Relaxed point defects in SnCNSF (Pnma)

Each is one defect in a periodic cell, named by the atoms that it adds and removes. Nearby atoms may have rearranged, and its site needn't be the most stable one. Unless it was free, the lattice is the bulk crystal's, which may come from another functional.

One interstitial Au atom (AuC16F16N16S16Sn16, charge +3), loosely relaxed in r2SCAN+rVV10:
81
Lattice="7.599 -8.5847 0 7.599 8.5847 0 0 0 11.9052" pbc="T T T"
F 8.206 -5.376 0.317
F 8.207 -1.09 0.352
F 8.268 3.318 0.404
F 8.244 7.401 0.419
N 5.15 -5.317 0.496
N 5.129 -1.163 0.484
N 12.841 -1.084 0.623
N 5.253 3.228 0.631
Sn 8.738 5.362 1.057
C 4.214 -1.264 1.218
Sn 8.718 0.948 1.171
Sn 1.102 1.169 1.179
C 11.826 3.4 1.217
Sn 8.605 -3.246 1.257
C 11.955 -1.197 1.397
C 4.342 3.294 1.382
S 3.001 -1.358 2.297
S 10.613 3.516 2.291
S 10.807 -1.316 2.527
S 3.169 3.367 2.489
Au 6.912 5.354 3.122
S 7.061 3.016 3.323
S 7.054 7.687 3.332
S 6.906 -5.426 3.514
S 6.91 -1.005 3.511
C 8.06 -0.984 4.644
C 8.153 3.086 4.563
C 8.151 7.634 4.568
C 8.051 -5.458 4.651
Sn 4.854 -3.221 4.727
Sn 4.755 0.992 4.692
Sn 12.353 1.141 4.695
Sn 4.824 5.359 4.931
N 8.919 -5.495 5.449
N 8.933 -0.959 5.437
N 1.357 -0.942 5.417
N 8.951 3.109 5.418
F 12.067 -1.182 5.505
F 4.442 3.31 5.473
F 4.367 -1.068 5.61
F 11.961 3.204 5.593
F 10.675 -3.221 5.972
F 3.125 -3.223 6.228
F 10.836 1.042 6.289
F 3.238 1.091 6.296
N 6.228 1.087 6.321
N 13.827 1.064 6.325
N 6.149 -3.222 6.499
N 6.029 5.32 6.668
C 7.096 -7.496 7.124
C 7.096 1.055 7.12
Sn 10.283 -5.423 7.152
C 7.08 -3.231 7.227
Sn 2.805 -1.079 7.192
Sn 10.285 -1.017 7.15
Sn 10.406 3.237 7.19
C 7.006 5.339 7.338
S 8.243 -7.485 8.264
S 8.293 -3.238 8.29
S 8.244 1.033 8.259
S 8.259 5.353 8.336
S 4.442 -3.218 9.423
S 12.109 1.022 9.493
S 4.507 1.087 9.495
S 12.056 -3.237 9.581
C 3.285 -3.21 10.531
C 10.899 1.011 10.557
C 3.317 1.094 10.582
Sn 6.592 -5.359 10.687
C 10.893 -3.239 10.701
Sn 6.602 -1.1 10.697
Sn 14.145 -1.054 10.75
Sn 6.559 3.186 10.764
N 9.97 1.003 11.287
N 2.409 1.103 11.337
N 9.988 5.39 11.302
F 6.993 -3.231 11.534
N 10.009 -3.241 11.482
F 7.033 -7.538 11.634
F 7.025 1.079 11.678
F 7.043 5.347 11.666

One interstitial Au atom (AuC16F16N16S16Sn16, charge +1), loosely relaxed in r2SCAN+rVV10:
81
Lattice="7.599 -8.5847 0 7.599 8.5847 0 0 0 11.9052" pbc="T T T"
F 8.268 3.232 0.234
F 8.269 7.498 0.232
F 8.219 -5.368 0.315
F 8.22 -1.076 0.315
N 5.211 -5.342 0.458
N 5.215 -1.075 0.46
N 12.897 -1.143 0.568
N 5.301 3.309 0.573
Sn 8.759 5.364 0.973
Sn 8.67 1.041 1.149
Sn 1.071 1.093 1.147
Sn 8.608 -3.226 1.213
C 4.328 -1.102 1.238
C 11.925 3.252 1.238
C 11.963 -1.1 1.293
C 4.365 3.251 1.294
S 3.151 -1.135 2.34
S 3.153 3.193 2.349
S 10.75 3.268 2.342
S 10.75 -1.054 2.351
Au 6.949 5.365 3.206
S 7.002 3.03 3.486
S 7.001 7.703 3.486
S 6.918 -5.416 3.586
S 6.917 -1.011 3.584
C 8.065 -5.414 4.72
Sn 4.814 -3.218 4.735
C 8.065 -1.026 4.718
C 8.139 3.084 4.666
C 8.144 7.644 4.663
Sn 12.097 -3.219 4.804
Sn 4.695 1.022 4.799
Sn 12.295 1.125 4.797
N 8.94 -5.414 5.514
N 1.39 -0.956 5.475
N 8.939 -1.037 5.512
N 8.978 3.099 5.484
F 4.375 -1.081 5.686
F 11.886 -1.088 5.658
F 4.287 3.234 5.658
F 11.97 3.229 5.682
F 3.106 -3.218 6.229
N 6.194 -3.212 6.437
F 10.653 -3.22 6.418
F 3.166 1.039 6.382
N 13.759 1.049 6.438
N 6.163 1.118 6.434
F 10.761 1.109 6.376
N 6.055 5.369 6.38
C 7.043 -7.554 7.221
C 7.069 -3.218 7.23
Sn 2.767 -1.115 7.246
C 7.044 1.121 7.22
Sn 10.367 3.264 7.249
C 6.947 5.364 7.153
Sn 10.282 -5.412 7.267
Sn 10.284 -1.027 7.264
S 8.204 -7.575 8.339
S 8.204 1.126 8.339
S 8.125 5.358 8.255
S 8.208 -3.224 8.369
S 4.582 -3.211 9.363
S 12.034 -3.217 9.518
S 4.476 1.017 9.453
S 12.075 1.133 9.454
C 3.364 -3.225 10.407
C 10.87 -3.224 10.633
C 3.3 1.062 10.552
C 10.901 1.073 10.554
Sn 6.616 -5.367 10.669
Sn 6.617 -1.065 10.67
Sn 14.164 -1.059 10.672
Sn 6.565 3.213 10.673
N 10.023 5.346 11.123
N 10.006 1.019 11.322
N 2.404 1.103 11.319
N 9.982 -3.232 11.41
F 7.085 5.365 11.45
F 6.998 -7.515 11.582
F 7.007 -3.222 11.569
F 7 1.075 11.581

One interstitial Au atom (AuC16F16N16S16Sn16, charge -1), loosely relaxed in r2SCAN+rVV10:
81
Lattice="7.599 -8.5847 0 7.599 8.5847 0 0 0 11.9052" pbc="T T T"
F 8.275 -5.34 0.274
F 8.269 -1.1 0.276
N 12.7 -0.951 0.28
N 5.109 3.129 0.277
F 8.164 3.211 0.313
F 8.157 7.516 0.324
N 5.229 -5.372 0.535
N 5.222 -1.054 0.533
Sn 8.669 1.05 1.144
Sn 8.657 5.36 1.057
Sn 8.679 -3.224 1.174
C 11.911 -0.997 1.156
Sn 1.069 1.092 1.151
C 4.319 3.148 1.152
C 4.321 -1.046 1.298
C 11.925 3.191 1.297
S 10.827 -1.018 2.348
S 3.237 3.143 2.346
S 3.137 -1.043 2.388
S 10.738 3.174 2.384
Au 6.5 5.385 2.722
S 6.94 -5.234 3.591
S 6.935 -1.192 3.587
S 14.708 -0.388 3.681
S 7.097 2.547 3.675
Sn 12.151 -3.222 4.497
C 8.101 -5.321 4.705
C 8.095 -1.128 4.702
C 8.215 2.901 4.762
C 8.224 7.836 4.768
Sn 4.745 -3.216 4.863
Sn 4.752 1.031 4.861
Sn 12.357 1.109 4.854
N 8.98 -5.394 5.491
N 1.483 -1.08 5.517
N 8.975 -1.075 5.49
N 9.073 3.227 5.51
F 11.924 -1.038 5.582
F 4.338 3.175 5.603
F 4.422 -1.121 5.84
F 12.011 3.263 5.827
N 6.121 5.379 6.078
N 6.256 -3.216 6.45
F 3.174 1.041 6.417
F 10.764 1.101 6.398
F 3.178 -3.222 6.458
F 10.663 -3.224 6.49
N 6.136 1.087 6.569
N 13.729 1.065 6.571
C 6.925 5.369 6.94
Sn 10.381 -5.331 7.196
Sn 10.384 -1.118 7.193
C 7.039 -7.473 7.323
C 7.094 -3.219 7.28
Sn 2.724 -1.092 7.287
C 7.043 1.03 7.322
Sn 10.32 3.236 7.288
S 7.996 5.361 8.152
S 8.225 -7.422 8.411
S 8.227 0.971 8.411
S 8.197 -3.22 8.453
S 4.547 -3.216 9.524
S 12.131 -3.216 9.492
S 4.518 1.045 9.474
S 12.116 1.117 9.473
C 3.18 -3.217 10.384
C 10.918 1.118 10.55
C 10.939 -3.222 10.576
Sn 14.218 -1.058 10.609
C 3.322 1.02 10.551
Sn 6.625 3.224 10.604
Sn 6.574 -5.356 10.699
Sn 6.571 -1.075 10.7
N 9.732 5.369 10.938
N 10.028 -3.229 11.327
N 2.399 0.991 11.288
N 9.995 1.122 11.286
F 6.97 5.365 11.461
F 7.016 -7.485 11.56
F 7.002 -3.22 11.636
F 7.008 1.045 11.565

One interstitial Au atom (AuC16F16N16S16Sn16, charge -3), loosely relaxed in r2SCAN+rVV10:
81
Lattice="7.599 -8.5847 0 7.599 8.5847 0 0 0 11.9052" pbc="T T T"
F 7.041 -3.21 0.19
N 5.503 2.721 0.319
F 8.42 -1.099 0.445
F 8.021 7.397 0.369
N 5.297 -5.385 0.617
F 8.369 -5.359 0.623
N 5.376 -0.879 0.656
N 12.684 -0.195 0.834
C 5.031 3.645 0.871
Sn 8.468 5.323 0.94
Sn 9.054 -3.205 1.302
Au 12.178 -3.061 1.33
C 11.97 3.215 1.347
C 4.435 -1.013 1.357
C 11.995 -1.05 1.44
Sn 8.911 0.961 1.434
Sn 1.38 1.265 1.71
S 3.191 -1.181 2.366
S 10.746 3.253 2.391
S 10.65 -0.557 2.657
S 3.022 2.726 2.943
S 6.965 -5.264 3.54
S 7.056 -1.338 3.464
S 6.817 3.314 3.54
S 6.84 7.419 3.549
Sn 4.585 1.307 4.402
Sn 12.391 0.966 4.636
C 8.004 3.224 4.622
C 8.013 7.43 4.649
Sn 12.199 -3.261 4.662
Sn 4.752 -3.221 4.724
C 8.073 -1.225 4.702
C 7.944 -5.312 4.812
N 1.325 -1.144 5.401
N 8.931 3.158 5.352
F 11.892 -1.1 5.528
F 4.295 -1.176 5.556
N 8.829 -1.126 5.602
F 4.34 3.209 5.638
N 8.667 -5.348 5.743
F 11.964 3.217 5.664
F 3.011 1.07 6.093
F 3.082 -3.267 6.237
F 10.666 -3.266 6.247
F 10.726 1.043 6.157
N 6.076 5.366 6.329
N 6.116 -3.181 6.456
N 13.682 0.889 6.554
N 6.039 1.166 6.659
Sn 2.755 -1.059 7.067
Sn 10.304 3.187 7.089
C 6.956 5.398 7.117
Sn 10.295 -5.488 7.187
C 7.027 -3.188 7.207
Sn 10.334 -1.074 7.17
C 7.004 -7.629 7.291
C 7.018 1.041 7.301
S 8.105 5.45 8.24
S 8.207 -3.204 8.299
S 8.335 0.908 8.261
S 8.216 -7.554 8.356
S 11.967 -3.368 9.429
S 4.499 -3.255 9.46
S 11.991 1.383 9.477
S 4.371 0.88 9.561
C 10.684 -3.361 10.379
C 3.293 -3.135 10.516
Sn 6.841 2.946 10.465
C 10.942 1.205 10.687
C 3.374 1.032 10.827
Sn 6.826 -5.271 10.948
Sn 6.764 -1.172 10.863
Sn 13.904 -0.716 11.038
N 9.704 -3.343 11.057
F 7.306 0.904 11.241
F 7.008 5.191 11.321
N 9.984 5.56 11.264
F 7.155 -7.356 11.436
N 10.188 1.021 11.572
N 2.643 1.163 11.743
F 8.439 3.203 11.866

One interstitial Au atom (AuC16F16N16S16Sn16, charge -2, atomic moments summing to 0.7 μB), loosely relaxed in r2SCAN+rVV10:
81
Lattice="7.599 -8.5847 0 7.599 8.5847 0 0 0 11.9052" pbc="T T T"
F 8.368 3.161 0.048
F 6.987 -3.221 0.133
N 5.459 2.791 0.343
F 8.063 7.399 0.295
F 8.355 -1.098 0.389
N 5.263 -5.47 0.581
F 8.3 -5.366 0.597
N 5.317 -0.907 0.62
N 12.714 -0.313 0.678
C 5.031 3.717 0.927
Sn 8.486 5.349 0.992
Sn 8.896 -3.232 1.278
C 4.389 -1.03 1.339
Sn 8.728 1.043 1.256
C 11.941 3.164 1.318
Au 12.227 -3.011 1.415
C 11.965 -0.963 1.428
Sn 1.405 1.271 1.725
S 3.163 -1.185 2.374
S 10.725 3.228 2.37
S 10.655 -0.604 2.503
S 3.004 2.746 2.935
S 7.035 -1.316 3.457
S 6.945 -5.327 3.584
S 6.87 3.298 3.557
S 6.865 7.459 3.575
Sn 4.6 1.313 4.392
Sn 4.764 -3.214 4.73
Sn 12.236 -3.243 4.704
C 8.092 -1.208 4.665
Sn 12.401 1.039 4.735
C 8.036 3.211 4.663
C 8.041 7.445 4.669
C 7.953 -5.339 4.839
N 1.349 -1.149 5.425
N 8.947 3.153 5.413
F 4.307 -1.177 5.534
N 8.886 -1.108 5.533
F 11.895 -1.101 5.556
F 4.357 3.217 5.636
F 11.981 3.184 5.69
N 8.692 -5.349 5.757
F 3.029 1.08 6.106
F 10.746 1.043 6.236
F 3.113 -3.277 6.254
F 10.688 -3.272 6.262
N 6.093 5.376 6.367
N 6.133 -3.176 6.45
N 13.73 0.937 6.532
N 6.052 1.163 6.635
Sn 2.806 -1.044 7.068
Sn 10.308 3.203 7.142
Sn 10.331 -5.471 7.192
C 7.034 -3.186 7.213
Sn 10.31 -1.068 7.18
C 6.975 5.403 7.152
C 7.039 -7.614 7.287
C 7.014 1.049 7.303
S 8.207 -3.203 8.313
S 8.307 0.918 8.297
S 8.13 5.45 8.271
S 8.225 -7.58 8.377
S 4.499 -3.266 9.489
S 11.993 -3.312 9.49
S 12.045 1.289 9.458
S 4.407 0.916 9.57
C 10.712 -3.336 10.448
Sn 6.776 3.011 10.472
C 3.299 -3.193 10.556
C 10.95 1.159 10.635
Sn 6.689 -1.161 10.805
Sn 14.044 -0.764 10.85
C 3.393 1.068 10.827
Sn 6.767 -5.309 10.89
N 9.731 -3.346 11.121
F 7.249 0.93 11.317
F 7.027 5.199 11.341
N 9.99 5.457 11.308
F 7.145 -7.399 11.415
N 10.133 1.037 11.476
N 2.648 1.196 11.731

One interstitial Au atom (AuC16F16N16S16Sn16, atomic moments summing to 0.6 μB), loosely relaxed in r2SCAN+rVV10:
81
Lattice="7.599 -8.5847 0 7.599 8.5847 0 0 0 11.9052" pbc="T T T"
F 8.244 -5.354 0.294
F 8.241 -1.084 0.296
F 8.196 3.226 0.284
F 8.194 7.505 0.286
N 12.782 -1.027 0.425
N 5.186 3.203 0.426
N 5.23 -5.376 0.512
N 5.224 -1.049 0.512
Sn 8.663 5.362 1.007
Sn 8.646 -3.225 1.209
C 11.92 -1.033 1.23
Sn 8.659 1.045 1.169
Sn 1.065 1.093 1.168
C 4.322 3.189 1.231
C 4.321 -1.065 1.273
C 11.925 3.213 1.272
S 3.134 -1.089 2.361
S 10.773 -1.035 2.361
S 3.175 3.169 2.362
S 10.739 3.222 2.36
Au 6.738 5.372 2.994
S 6.935 -5.353 3.572
S 6.934 -1.076 3.571
S 7.042 2.86 3.58
S 7.045 7.878 3.582
Sn 12.118 -3.22 4.643
C 8.085 -5.384 4.7
C 8.085 -1.059 4.699
C 8.187 2.984 4.708
C 8.189 7.741 4.711
Sn 4.797 -3.224 4.778
Sn 4.752 1.046 4.801
Sn 12.352 1.099 4.806
N 8.96 -5.41 5.493
N 1.452 -1.001 5.503
N 8.96 -1.046 5.492
N 9.051 3.131 5.499
F 11.909 -1.081 5.6
F 4.311 3.223 5.601
F 4.405 -1.089 5.718
F 12.005 3.231 5.719
F 3.168 -3.22 6.33
N 6.058 5.373 6.258
N 6.23 -3.214 6.435
F 10.675 -3.219 6.428
F 3.204 1.057 6.389
F 10.803 1.089 6.388
N 13.77 1.031 6.486
N 6.169 1.126 6.48
C 6.93 5.366 7.054
Sn 10.33 -5.367 7.221
C 7.086 -3.217 7.248
Sn 10.33 -1.071 7.22
Sn 10.358 3.245 7.249
C 7.062 -7.525 7.26
Sn 2.761 -1.102 7.252
C 7.059 1.085 7.255
S 8.078 5.359 8.191
S 8.232 -7.498 8.366
S 8.209 -3.222 8.403
S 8.227 1.044 8.363
S 4.546 -3.217 9.493
S 12.065 -3.215 9.506
S 4.495 1.054 9.484
S 12.093 1.106 9.486
C 3.238 -3.221 10.422
C 10.899 -3.223 10.617
Sn 14.174 -1.046 10.634
C 3.313 1.05 10.577
C 10.91 1.088 10.577
Sn 6.576 3.208 10.635
Sn 6.592 -5.358 10.691
Sn 6.588 -1.068 10.693
N 9.817 5.361 11.025
N 2.41 1.044 11.337
N 10.005 1.074 11.335
N 10.009 -3.229 11.394
F 6.98 5.366 11.487
F 7.016 -7.501 11.559
F 7.003 -3.22 11.616
F 7.008 1.062 11.566

One interstitial Au atom (AuC16F16N16S16Sn16, charge +2, atomic moments summing to 0.8 μB), loosely relaxed in r2SCAN+rVV10:
81
Lattice="7.599 -8.5847 0 7.599 8.5847 0 0 0 11.9052" pbc="T T T"
F 8.217 -5.37 0.316
F 8.213 -1.077 0.328
F 8.268 3.286 0.31
F 8.257 7.448 0.318
N 5.193 -5.337 0.484
N 5.179 -1.109 0.471
N 12.867 -1.108 0.596
N 5.265 3.252 0.588
Sn 8.733 5.365 1.001
Sn 8.608 -3.229 1.227
C 4.273 -1.188 1.221
Sn 8.701 0.99 1.172
Sn 1.097 1.141 1.172
C 11.879 3.332 1.225
C 11.946 -1.124 1.337
C 4.347 3.27 1.333
S 3.071 -1.274 2.302
S 10.672 3.418 2.3
S 10.754 -1.151 2.422
S 3.156 3.292 2.42
Au 6.933 5.366 3.128
S 7.018 3.011 3.424
S 7.02 7.715 3.425
S 6.908 -5.42 3.55
S 6.907 -1.011 3.547
C 8.141 3.088 4.626
C 8.139 7.642 4.629
C 8.05 -5.435 4.69
Sn 4.835 -3.218 4.742
C 8.051 -1 4.686
Sn 4.71 1.003 4.747
Sn 12.309 1.148 4.75
Sn 12.258 -3.22 4.853
N 8.917 -5.449 5.49
N 1.362 -0.952 5.464
N 8.92 -0.989 5.484
N 8.966 3.118 5.457
F 11.935 -1.126 5.564
F 4.324 3.272 5.551
F 4.369 -1.072 5.669
F 11.969 3.221 5.665
F 3.113 -3.214 6.242
F 10.648 -3.215 6.2
F 10.789 1.084 6.343
N 13.774 1.048 6.397
F 3.194 1.069 6.352
N 6.175 1.11 6.391
N 6.179 -3.211 6.471
N 6.057 5.349 6.496
C 7.053 -7.535 7.186
Sn 10.282 -5.411 7.202
C 7.075 -3.217 7.24
Sn 2.774 -1.095 7.231
Sn 10.283 -1.019 7.199
C 7.052 1.105 7.182
Sn 10.376 3.256 7.231
C 6.978 5.359 7.237
S 8.208 -7.538 8.314
S 8.246 -3.226 8.347
S 8.206 1.1 8.311
S 8.182 5.366 8.302
S 4.516 -3.22 9.415
S 12.043 -3.221 9.538
S 4.496 1.054 9.479
S 12.094 1.092 9.475
C 3.332 -3.215 10.493
C 10.912 1.049 10.568
C 3.315 1.08 10.574
Sn 6.61 -5.368 10.681
C 10.883 -3.226 10.658
Sn 6.615 -1.069 10.679
Sn 14.15 -1.048 10.712
Sn 6.558 3.193 10.711
N 10.007 5.383 11.231
N 10.011 1.009 11.329
N 2.413 1.107 11.336
N 9.997 -3.228 11.439
F 7.003 -3.223 11.547
F 7.023 -7.529 11.618
F 7.025 1.083 11.621
F 7.049 5.362 11.561
